Relaxed structures from a DFT study of a free-standing 0.59 nm diameter [001] nanowire of Mo2N (I41/amd); 18 atoms per repeat

They can include metastable forms, forms that only their symmetry keeps from distorting, and reference structures, such as a clean host or a free molecule. Many lattices were held, and may come from another functional.

A wire (12 Mo and 6 N atoms), relaxed in PBEsol:
18
Lattice="7.925 0 0 0 15.8 0 0 -7.9 13.6832" pbc="T F F"
N 7.86 3.93 5.58
N 2.049 1.844 5.71
N 1.936 6.102 5.726
Mo 2.054 3.964 5.85
Mo 7.817 5.887 5.932
Mo 4.057 2.034 5.97
Mo 7.844 1.976 5.963
Mo 5.768 3.992 5.955
Mo 3.969 5.886 6.005
Mo 1.877 2.023 7.685
Mo 6.014 1.963 7.69
Mo 0.165 3.978 7.728
Mo 1.966 5.872 7.707
Mo 3.88 3.95 7.833
Mo 6.043 5.873 7.781
N 3.884 1.829 7.943
N 4 6.086 7.989
N 5.998 3.911 8.101

A wire (12 Mo and 6 N atoms), relaxed in PBEsol:
18
Lattice="7.925 0 0 0 15.8 0 0 -7.9 13.6832" pbc="T F F"
N 7.865 3.95 5.585
N 2.011 1.821 5.707
N 2.011 6.079 5.707
Mo 2.058 3.95 5.852
Mo 4.022 2.024 5.989
Mo 7.85 1.991 5.957
Mo 5.783 3.95 5.954
Mo 4.022 5.876 5.989
Mo 7.85 5.909 5.957
Mo 1.922 2.024 7.694
Mo 6.019 1.991 7.726
Mo 0.16 3.95 7.729
Mo 1.921 5.876 7.694
Mo 6.019 5.909 7.727
Mo 3.886 3.95 7.831
N 3.932 1.821 7.976
N 3.932 6.079 7.976
N 6.004 3.95 8.099

A wire (12 Mo and 6 N atoms), relaxed in r2SCAN:
18
Lattice="7.925 0 0 0 15.8 0 0 -7.9 13.6832" pbc="T F F"
N 1.927 1.802 5.706
N 7.892 3.95 5.749
N 1.927 6.098 5.703
Mo 2.207 3.95 5.77
Mo 5.373 3.949 5.845
Mo 7.661 2.026 5.917
Mo 7.661 5.873 5.915
Mo 4.01 1.918 5.992
Mo 4.009 5.98 5.99
Mo 1.934 1.92 7.693
Mo 1.934 5.981 7.691
Mo 6.209 2.027 7.768
Mo 0.57 3.951 7.839
Mo 6.208 5.874 7.767
Mo 3.737 3.95 7.913
N 5.977 3.951 7.934
N 4.017 1.802 7.979
N 4.017 6.099 7.977
